Relaxed structures from a DFT study of the aqueous equilibrium [V(OH)2(H2O)4]⁺ ⇌ [V(OH)3(H2O)3] + H⁺

They can include metastable forms and fragments. Learned potentials proposed many of the starting structures.

A dissolved species (10 H, 6 O and 1 V atoms, charge +1, triplet), relaxed in B3LYP-D4 in a continuum of water:
17
pbc="F F F"
V -0.183 -0.345 -0.047
O -0.059 -2.009 0.783
O 1.495 0.401 1.117
O -0.094 1.789 -0.498
O -1.543 0.226 1.478
O 1.273 -0.847 -1.51
O -1.485 -0.522 -1.37
H -2.387 -0.284 -1.105
H -2.016 -0.501 1.915
H 0.605 -2.609 0.409
H 1.282 1.044 1.813
H 2.129 -0.39 -1.457
H 0.786 2.192 -0.584
H -0.576 2.035 -1.305
H 2.008 -0.297 1.557
H 0.986 -0.76 -2.434
H -2.222 0.877 1.237

A dissolved species (8 H, 5 O and 1 V atoms, charge +1, triplet), relaxed in B3LYP-D4 in a continuum of water:
14
pbc="F F F"
V 0.046 0.076 -0.124
O 1.808 0.079 -0.66
O -1.149 1.037 -1.144
O 0.251 1.76 1.135
O -0.228 -1.726 -1.194
O -0.545 -0.935 1.511
H 2.349 0.823 -0.349
H -1.525 0.576 -1.911
H 1.122 1.922 1.534
H -0.029 2.61 0.754
H -1.095 -1.879 -1.605
H 0.431 -1.91 -1.885
H -0.778 -1.878 1.539
H -0.66 -0.556 2.398

A dissolved species (10 H, 6 O and 1 V atoms, charge +1, triplet), relaxed in B3LYP-D4 in a continuum of water:
17
pbc="F F F"
V -0.18 -0.416 -0.022
O -1.627 -1.062 0.959
O 1.022 -0.676 1.707
O 1.373 0.866 -0.841
O -0.785 1.596 0.579
O -1.363 -0.106 -1.759
O 0.568 -1.886 -0.888
H 1.277 -2.337 -0.405
H 1.795 -0.096 1.802
H -0.109 2.268 0.763
H -1.564 0.817 -1.985
H -2.47 -1.099 0.481
H 1.92 0.421 -1.508
H 0.559 -0.643 2.561
H -1.031 -0.513 -2.577
H 1.999 1.261 -0.211
H -1.383 1.604 1.345

A dissolved species (10 H, 6 O and 1 V atoms, charge +1, triplet), relaxed in B3LYP-D4 in a continuum of water:
17
pbc="F F F"
V 0.201 -0.238 0.227
O -0.22 -1.82 -1.122
O -1.848 0.465 0.083
O 0.481 1.402 1.547
O -0.251 -1.399 1.613
O 2.053 -0.354 0.046
O 0.174 1.037 -1.548
H 0.33 -1.878 -1.921
H -0.218 -2.711 -0.734
H -2.373 0.098 -0.647
H -2.375 0.311 0.884
H 1.388 1.746 1.596
H -0.087 2.178 1.401
H -0.285 -1 2.497
H 2.374 -1.016 -0.586
H 1.052 1.354 -1.814
H -0.395 1.824 -1.522

A dissolved species (10 H, 6 O and 1 V atoms, charge +1, triplet), relaxed in B3LYP-D4 in a continuum of water:
17
pbc="F F F"
V 0.272 -0.248 0.251
O -0.072 -1.897 -1.041
O -1.784 0.456 0.108
O 0.578 1.434 1.51
O -0.209 -1.35 1.675
O 2.124 -0.382 0.092
O 0.219 0.961 -1.562
H -0.609 -2.617 -0.671
H -0.456 -1.699 -1.911
H -2.253 0.289 -0.726
H -2.358 0.098 0.805
H 1.476 1.805 1.501
H -0.022 2.188 1.383
H -0.242 -0.919 2.543
H 2.442 -1.072 -0.511
H 1.097 1.119 -1.944
H -0.202 1.835 -1.502

A dissolved species (10 H, 6 O and 1 V atoms, charge +1, triplet), relaxed in B3LYP-D4 in a continuum of water:
17
pbc="F F F"
V -0.12 -0.059 -0.437
O -1.861 1.112 -0.111
O -0.37 -0.904 1.558
O -1.097 -1.485 -1.129
O 0.281 1.076 -1.858
O 1.036 1.243 0.876
O 1.629 -1.224 -0.74
H -1.787 2.051 -0.348
H -2.241 1.093 0.783
H -0.995 -1.647 1.586
H -0.642 -0.303 2.272
H -2.059 -1.361 -1.156
H 1.107 0.884 -2.328
H 1.649 0.821 1.5
H 1.561 1.906 0.399
H 1.511 -2.187 -0.683
H 2.398 -1.017 -0.183

A dissolved species (10 H, 6 O and 1 V atoms, charge +1, triplet), relaxed in B3LYP-D4 in a continuum of water:
17
pbc="F F F"
V -0.177 -0.343 -0.046
O -0.046 -2 0.798
O 1.513 0.397 1.111
O -0.078 1.789 -0.487
O -1.541 0.228 1.473
O 1.277 -0.849 -1.508
O -1.479 -0.539 -1.366
H -2.383 -0.305 -1.103
H -2.014 -0.504 1.904
H 0.629 -2.597 0.439
H 1.315 1.085 1.767
H 2.141 -0.409 -1.441
H 0.785 2.142 -0.759
H -0.703 2.068 -1.177
H 1.984 -0.299 1.598
H 0.998 -0.744 -2.433
H -2.221 0.878 1.232

A dissolved species with 12 outer waters (34 H, 18 O and 1 V atoms, charge +1, triplet), relaxed in B3LYP-D4 in a continuum of water:
53
pbc="F F F"
V -0.852 -0.206 -0.408
O -1.059 -1.83 0.553
O 0.393 0.563 1.073
O -0.451 1.784 -1.19
O -2.578 0.536 0.553
O 0.917 -0.871 -1.392
O -1.86 -0.551 -1.975
H -2.787 -0.274 -1.917
H -2.636 0.376 1.537
H -0.382 -2.499 0.354
H 0.054 1.184 1.764
H 1.749 -0.428 -1.085
H 0.458 2.127 -0.965
H -0.5 1.824 -2.185
H 1.082 -0.042 1.455
H 0.919 -0.794 -2.383
H -2.646 1.514 0.473
O 2.305 -1.18 1.85
H 2.05 -1.399 2.781
H 2.081 -1.977 1.317
O -1.209 -1.99 3.18
H -1.716 -2.786 3.401
H -1.166 -1.959 2.172
O 1.524 -3.164 0.047
H 1.424 -2.514 -0.682
H 2.068 -3.884 -0.304
O -2.619 0.357 3.237
H -1.952 1.073 3.295
H -2.113 -0.483 3.357
O -0.444 1.813 -3.881
H 0.098 2.532 -4.237
H 0.062 0.987 -4.069
O 2.003 2.723 -0.604
H 2.534 1.897 -0.516
H 2.403 3.205 -1.344
O -2.078 3.243 0.43
H -1.483 2.942 -0.297
H -2.534 4.036 0.114
O 3.191 0.25 -0.352
H 3.128 -0.176 0.53
H 4.057 0.005 -0.712
O -0.768 2.397 2.705
H -0.252 3.052 3.198
H -1.225 2.89 1.984
O 0.794 -0.64 -4.078
H 0.048 -1.279 -4.236
H 1.527 -0.914 -4.649
O 1.278 -1.815 4.3
H 1.259 -1.078 4.929
H 0.352 -1.884 3.954
O -1.447 -2.103 -4.07
H -1.344 -3.018 -3.768
H -1.659 -1.572 -3.245

A dissolved species with 12 outer waters (34 H, 18 O and 1 V atoms, charge +1, triplet), relaxed in B3LYP-D4 in a continuum of water:
53
pbc="F F F"
V 0.067 -0.72 -1.06
O 0.461 -2.515 -0.612
O 1.561 -0.111 0.428
O 0.033 1.366 -1.149
O -1.41 -0.73 0.44
O 1.482 -0.727 -2.625
O -1.304 -0.896 -2.362
H -2.148 -1.154 -1.959
H -1.252 -1.395 1.147
H 1.153 -2.952 -1.131
H 1.308 0.747 0.86
H 2.361 -0.401 -2.323
H 0.738 1.868 -1.626
H -0.809 1.878 -1.207
H 1.693 -0.733 1.188
H 1.221 -0.113 -3.365
H -1.613 0.145 0.861
O -0.476 -2.906 1.831
H -0.105 -3 0.913
H -0.902 -3.76 2.071
O 0.546 0.565 4.096
H 0.956 -0.243 3.712
H -0.426 0.409 4.047
O -1.662 -5.319 2.511
H -1.379 -5.651 3.378
H -2.629 -5.268 2.574
O 3.562 0.517 -1.332
H 4.487 0.297 -1.144
H 3.04 0.287 -0.528
O -1.933 1.761 1.363
H -0.995 2.049 1.473
H -2.227 2.122 0.505
O -2.377 2.604 -1.409
H -2.336 3.564 -1.539
H -2.396 2.216 -2.319
O 0.816 1.145 -4.476
H 1.253 1.825 -3.923
H -0.147 1.277 -4.322
O 2.109 2.57 -2.427
H 2.366 3.476 -2.199
H 2.804 1.98 -2.053
O 0.756 2.062 1.872
H 0.744 1.614 2.762
H 1.286 2.866 1.974
O -1.91 1.263 -3.758
H -2.57 1.053 -4.436
H -1.726 0.402 -3.274
O 1.661 -1.588 2.717
H 0.905 -2.206 2.53
H 2.403 -2.14 3.005
O -2.228 0.34 3.785
H -2.307 0.828 2.94
H -2.505 -0.565 3.574

A dissolved species with 12 outer waters (34 H, 18 O and 1 V atoms, charge +1, triplet), relaxed in B3LYP-D4 in a continuum of water:
53
pbc="F F F"
V -0.939 -0.227 -0.29
O -0.575 -1.818 0.706
O 0.485 0.84 0.859
O -1.286 1.729 -1.156
O -2.425 0.193 1.139
O 0.598 -0.567 -1.718
O -2.194 -0.892 -1.537
H -3.131 -0.786 -1.313
H -2.896 -0.632 1.404
H 0.146 -2.372 0.363
H 0.194 1.009 1.799
H 1.231 0.206 -1.861
H -0.621 2.418 -0.915
H -1.301 1.726 -2.156
H 1.355 0.347 0.934
H 0.218 -0.777 -2.603
H -3.097 0.845 0.818
O 1.997 -2.604 -0.542
H 1.577 -1.957 -1.155
H 2.606 -3.132 -1.08
O 2.251 1.451 -2.116
H 3.076 1.267 -1.603
H 1.845 2.213 -1.653
O -0.123 -1.584 3.33
H -0.312 -1.703 2.353
H -0.697 -2.208 3.797
O 0.861 3.223 -0.422
H 0.9 2.526 0.271
H 0.949 4.076 0.029
O -1.213 1.752 -3.833
H -1.184 0.791 -4.054
H -2.027 2.084 -4.241
O -3.045 -2.435 1.678
H -2.141 -2.46 1.277
H -3.626 -2.845 1.02
O -1.042 -0.97 -3.873
H -1.66 -1.068 -3.091
H -1.194 -1.721 -4.464
O 2.761 -0.532 1.089
H 2.799 -0.819 2.036
H 2.586 -1.35 0.567
O 4.417 0.947 -0.488
H 3.928 0.381 0.159
H 5.114 0.379 -0.849
O 2.573 -1.307 3.702
H 1.607 -1.51 3.649
H 3.002 -2.152 3.903
O -0.204 1.131 3.436
H -0.281 0.152 3.554
H -1.107 1.469 3.526
O -3.836 2.119 -0.13
H -2.971 2.194 -0.593
H -3.951 2.96 0.339

A dissolved species (7 H, 5 O and 1 V atoms, triplet), relaxed in B3LYP-D4 in a continuum of water:
13
pbc="F F F"
V 0.066 0.081 0.007
O -1.431 -0.204 1.109
O 1.691 0.651 0.759
O -0.079 -0.177 -1.849
O -0.406 2.143 -0.34
O 0.574 -1.971 0.365
H -2.002 0.568 1.243
H 2.266 -0.051 1.102
H 0.063 -1.085 -2.159
H -0.495 2.702 0.45
H -1.206 2.307 -0.865
H -0.186 -2.567 0.473
H 1.145 -2.398 -0.295

A dissolved species (9 H, 6 O and 1 V atoms, triplet), relaxed in B3LYP-D4 in a continuum of water:
16
pbc="F F F"
V 0.029 -0.428 -0.079
O -1.859 -0.194 -0.427
O 0.31 -2.138 -0.845
O 0.555 0.457 -1.962
O 1.783 -0.098 0.669
O -0.518 -1.282 1.808
O -0.283 1.669 0.781
H -1.428 -1.093 2.093
H 2.411 0.37 0.1
H -0.081 1.104 -2.307
H -2.088 0.218 -1.274
H 0.154 -2.874 -0.235
H 0.516 2.22 0.779
H 1.417 0.903 -1.988
H 0.048 -1.024 2.555
H -0.966 2.192 0.331

A dissolved species (7 H, 5 O and 1 V atoms, triplet), relaxed in B3LYP-D4 in a continuum of water:
13
pbc="F F F"
V 0.03 0.081 -0.029
O -1.581 0.26 -0.981
O 0.358 -1.912 -0.744
O 0.009 -0.654 1.702
O 1.646 0.661 -0.794
O -0.243 2.089 0.669
H -0.083 -2.609 -0.23
H 2.167 -0.022 -1.245
H -1.861 -0.522 -1.481
H 0.53 2.49 1.1
H -0.108 -0.015 2.423
H 0.12 -2.083 -1.67
H -0.984 2.234 1.28

A dissolved species (9 H, 6 O and 1 V atoms, triplet), relaxed in B3LYP-D4 in a continuum of water:
16
pbc="F F F"
V -0.331 0.1 -0.172
O -1.831 0.856 -1.047
O 0.876 0.871 -1.766
O -0.347 -1.689 -0.914
O 1.644 -0.687 0.641
O 0.118 1.525 1.059
O -1.525 -0.705 1.415
H -2.681 0.702 -0.608
H 0.532 1.679 -2.181
H 1.798 1.067 -1.536
H 0.233 -1.82 -1.678
H 1.866 -0.328 1.514
H 1.661 -1.653 0.737
H 0.806 2.133 0.751
H -1.516 -1.673 1.482
H -1.304 -0.377 2.302

A dissolved species (7 H, 5 O and 1 V atoms, triplet), relaxed in B3LYP-D4 in a continuum of water:
13
pbc="F F F"
V -0.012 -0.069 -0.07
O -1.809 -0.994 -0.789
O 0.327 -1.622 0.934
O -1.074 1.304 0.652
O 0.678 0.104 -1.808
O 1.811 0.822 0.618
H -2.629 -0.527 -0.554
H -1.942 -1.912 -0.499
H 1.16 -1.629 1.43
H -0.591 2.021 1.092
H 0.104 -0.229 -2.516
H 1.78 1.25 1.49
H 2.198 1.481 0.019

A dissolved species (9 H, 6 O and 1 V atoms, triplet), relaxed in B3LYP-D4 in a continuum of water:
16
pbc="F F F"
V -0.17 -0.005 0.218
O -1.518 -1.652 -0.054
O -1.165 0.987 -1.113
O 1.247 1.592 0.376
O 1.201 -1.137 0.986
O -1.103 0.494 1.79
O 0.84 -0.756 -1.684
H 1.786 -0.944 -1.576
H -0.845 1.882 -1.3
H -2.001 -1.918 0.745
H -0.742 1.267 2.25
H 1.052 -2.089 0.895
H 0.888 2.467 0.594
H 0.777 -0.126 -2.419
H -2.202 -1.495 -0.726
H 1.957 1.434 1.02

A dissolved species (9 H, 6 O and 1 V atoms, triplet), relaxed in B3LYP-D4 in a continuum of water:
16
pbc="F F F"
V 0.369 0.082 -0.257
O 0.095 1.431 1.383
O 0.615 -1.291 -1.887
O 1.944 0.985 -0.804
O 1.128 -1.256 0.918
O -0.949 1.016 -1.323
O -1.518 -1.064 0.331
H 1.271 -0.993 1.839
H 0.752 -2.215 -1.623
H 0.046 1.021 2.262
H -1.329 1.819 -0.938
H -1.476 -1.461 1.215
H 2.181 1.74 -0.246
H -0.126 -1.308 -2.515
H -2.324 -0.523 0.319
H -0.677 2.018 1.328

A dissolved species with 12 outer waters (31 H, 17 O and 1 V atoms, triplet), relaxed in B3LYP-D4 in a continuum of water:
49
pbc="F F F"
V -0.092 0.904 -0.163
O -1.422 0.479 1.104
O 1.563 1.618 0.42
O -0.367 0.569 -2.004
O -0.797 2.868 -0.449
O 0.638 -1.102 0.082
H -2.024 1.189 1.411
H 2.272 0.963 0.546
H -0.067 -0.31 -2.303
H -0.814 3.434 0.362
H -1.707 2.939 -0.844
H 0.052 -1.635 0.669
H 0.667 -1.57 -0.803
O -1.402 -2.059 1.623
H -1.342 -2.28 2.564
H -1.552 -1.063 1.561
O 3.558 -2.133 -2.143
H 3.976 -3 -2.03
H 3.595 -1.711 -1.248
O -2.499 -3.582 -0.364
H -2.146 -3.068 0.403
H -3.062 -4.268 0.026
O -0.59 -4.458 -2.115
H -0.08 -5.166 -1.694
H -1.27 -4.195 -1.443
O 0.799 -2.109 -2.362
H 1.777 -2.239 -2.384
H 0.38 -3.004 -2.329
O -3.247 2.965 -1.578
H -3.032 2.415 -2.376
H -3.472 3.842 -1.924
O -2.351 1.365 -3.568
H -1.593 1.033 -3.001
H -2.906 0.587 -3.731
O 1.554 3.241 2.531
H 2.289 3.864 2.435
H 1.607 2.641 1.729
O 3.373 -0.855 0.295
H 2.417 -1.063 0.389
H 3.816 -1.259 1.074
O -3.035 2.592 2.125
H -2.3 3.246 2.158
H -3.268 2.429 3.051
O -0.846 4.259 1.898
H -0.848 5.228 1.884
H 0.057 3.981 2.217
O 4.724 -1.958 2.466
H 4.38 -1.642 3.317
H 4.635 -2.923 2.514

A dissolved species with 12 outer waters (31 H, 17 O and 1 V atoms, triplet), relaxed in B3LYP-D4 in a continuum of water:
49
pbc="F F F"
V 0.207 0.501 -1.196
O -1.206 0.044 -0.018
O 1.819 1.168 -0.475
O 0.085 0.332 -3.071
O -0.566 2.447 -1.437
O 0.889 -1.533 -1.002
H -1.817 0.767 0.245
H 2.463 0.487 -0.213
H 0.373 -0.516 -3.454
H -0.522 3.082 -0.678
H -0.24 2.889 -2.253
H 0.13 -2.083 -0.678
H 1.095 -1.914 -1.896
O -1.17 -3.361 2.375
H -0.886 -2.423 2.535
H -0.375 -3.895 2.52
O 1.997 0.074 2.964
H 2.419 -0.425 2.228
H 1.943 0.998 2.635
O -0.591 -0.71 2.536
H 0.342 -0.441 2.732
H -0.744 -0.45 1.589
O -1.403 -3.672 -2.817
H -1.485 -3.366 -1.882
H -1.421 -4.64 -2.771
O -2.482 0.926 3.628
H -1.75 0.329 3.325
H -2.073 1.519 4.276
O 0.935 -2.466 -3.519
H 0.119 -3.008 -3.364
H 1.599 -3.072 -3.879
O -0.562 3.865 0.857
H 0.269 3.519 1.276
H -0.514 4.831 0.907
O 0.39 2.827 -3.998
H -0.29 3.056 -4.649
H 0.293 1.847 -3.849
O -2.77 2.13 1.118
H -2.721 1.765 2.032
H -2.06 2.806 1.086
O 1.677 2.605 1.732
H 2.457 3.176 1.799
H 1.77 2.118 0.856
O -1.505 -2.619 -0.273
H -1.635 -1.646 -0.135
H -1.434 -3.006 0.631
O 3.002 -1.293 0.753
H 2.282 -1.573 0.143
H 3.666 -1.997 0.73

A dissolved species with 12 outer waters (33 H, 18 O and 1 V atoms, triplet), relaxed in B3LYP-D4 in a continuum of water:
52
pbc="F F F"
V -1.049 -0.775 -0.723
O -2.736 -1.49 -1.391
O 0.139 -2.141 -1.33
O -0.81 0.207 -2.582
O 0.301 0.349 0.161
O -1.364 -1.783 1.107
O -2.413 0.886 0
H -2.28 -2.086 1.34
H 0.8 0.987 -0.384
H -1.305 1.061 -2.615
H -2.857 -1.343 -2.34
H 0.213 -2.879 -0.707
H -2.076 1.3 0.827
H 0.118 0.414 -2.886
H -1.001 -1.382 1.936
H -3.323 0.556 0.177
O -0.34 -0.67 3.416
H -0.52 0.26 3.15
H 0.583 -0.809 3.132
O 1.974 -1.052 1.627
H 1.699 -1.981 1.628
H 1.322 -0.566 1.027
O 1.947 2.336 -1.111
H 2.76 2.224 -0.548
H 1.746 3.284 -1.112
O -0.818 1.69 2.084
H -0.464 2.584 2.202
H -0.264 1.25 1.36
O 4.091 -0.93 -0.186
H 3.612 -1.183 -1.009
H 3.409 -1.045 0.514
O 4.098 1.776 0.424
H 4.189 0.839 0.126
H 3.711 1.694 1.325
O -4.694 -0.64 0.065
H -4.042 -1.031 -0.609
H -5.53 -0.493 -0.4
O 1.699 0.774 -3.35
H 1.892 1.39 -2.605
H 2.101 -0.085 -3.075
O -3.88 -2.557 1.802
H -4.362 -1.875 1.274
H -4.044 -2.327 2.729
O -2.348 2.449 -2.263
H -2.451 2.058 -1.364
H -1.838 3.262 -2.129
O 2.883 1.254 2.917
H 2.073 1.775 3.033
H 2.565 0.372 2.626
O 2.512 -1.646 -2.361
H 1.608 -1.886 -1.982
H 2.765 -2.376 -2.944

A dissolved species with 12 outer waters (33 H, 18 O and 1 V atoms, triplet), relaxed in B3LYP-D4 in a continuum of water:
52
pbc="F F F"
V 0.021 1.055 0.188
O -1.764 1.185 -0.539
O 0.422 -0.724 -0.424
O 0.799 1.872 -1.585
O 1.72 1.381 1.133
O -0.705 0.287 2.054
O -0.441 3.084 0.919
H -1.687 0.304 2.211
H 2.387 1.878 0.638
H 0.385 1.499 -2.408
H -1.813 1.58 -1.422
H 0.301 -1.412 0.255
H 0.184 3.349 1.61
H 1.779 1.743 -1.691
H -0.271 0.765 2.804
H -1.342 3.115 1.342
O 2.935 -1.208 -1.066
H 1.972 -0.995 -0.876
H 3.286 -1.336 -0.162
O 3.45 1.376 -1.759
H 3.829 1.422 -2.649
H 3.381 0.409 -1.55
O -3.614 -0.658 -0.2
H -2.908 0.027 -0.401
H -3.238 -1.506 -0.523
O 2.14 -2.99 -3.05
H 2.534 -2.47 -2.311
H 2.184 -3.913 -2.759
O -0.383 -1.758 -2.691
H 0.406 -2.287 -2.945
H -0.097 -1.341 -1.821
O 2.976 -0.965 1.836
H 2.215 -1.556 1.993
H 2.545 -0.105 1.593
O 0.402 -2.245 2.052
H -0.096 -2.965 2.465
H -0.105 -1.422 2.235
O -2.922 3.057 2.004
H -3.157 2.113 2.155
H -2.984 3.477 2.875
O -0.391 0.764 -3.749
H 0.129 0.809 -4.565
H -0.393 -0.194 -3.491
O 0.978 1.709 3.646
H 1.434 1.665 2.757
H 1.52 1.171 4.242
O -3.379 0.317 2.278
H -3.831 -0.148 2.998
H -3.586 -0.175 1.436
O -2.438 -2.982 -1.3
H -3.048 -3.432 -1.904
H -1.721 -2.625 -1.879
